Relaxed crystal structures

Mn4Sb3Te (P-6m2), relaxed in r2SCAN:
{"group": "P-6m2", "cell": {"a": 4.143, "c": 12.138}, "sites": [["Mn", "2g", 0, 0, 0.1209], ["Mn", "2g", 0, 0, 0.3679], ["Sb", "1c", "1/3", "2/3", 0], ["Sb", "2i", "2/3", "1/3", 0.2359], ["Te", "1d", "1/3", "2/3", 0.5]]}

Mn2SbAs (P-6m2), relaxed in r2SCAN:
{"group": "P-6m2", "cell": {"a": 3.926, "c": 5.88}, "sites": [["Mn", "2g", 0, 0, 0.2352], ["As", "1c", "1/3", "2/3", 0], ["Sb", "1f", "2/3", "1/3", 0.5]]}

MnSb (F-43m), relaxed in r2SCAN:
{"group": "F-43m", "cell": {"a": 6.203}, "sites": [["Mn", "4a", 0, 0, 0], ["Sb", "4c", 0.25, 0.25, 0.25]]}

LiMn2Sb2 (P-4m2), relaxed in r2SCAN:
{"group": "P-4m2", "cell": {"a": 4.502, "c": 6.353}, "sites": [["Mn", "1a", 0, 0, 0], ["Mn", "1c", 0.5, 0.5, 0.5], ["Li", "1b", 0.5, 0.5, 0], ["Sb", "2g", 0, 0.5, 0.2543]]}

MnPdSb (F-43m), relaxed in r2SCAN:
{"group": "F-43m", "cell": {"a": 6.273}, "sites": [["Mn", "4a", 0, 0, 0], ["Pd", "4b", 0.5, 0.5, 0.5], ["Sb", "4c", 0.25, 0.25, 0.25]]}
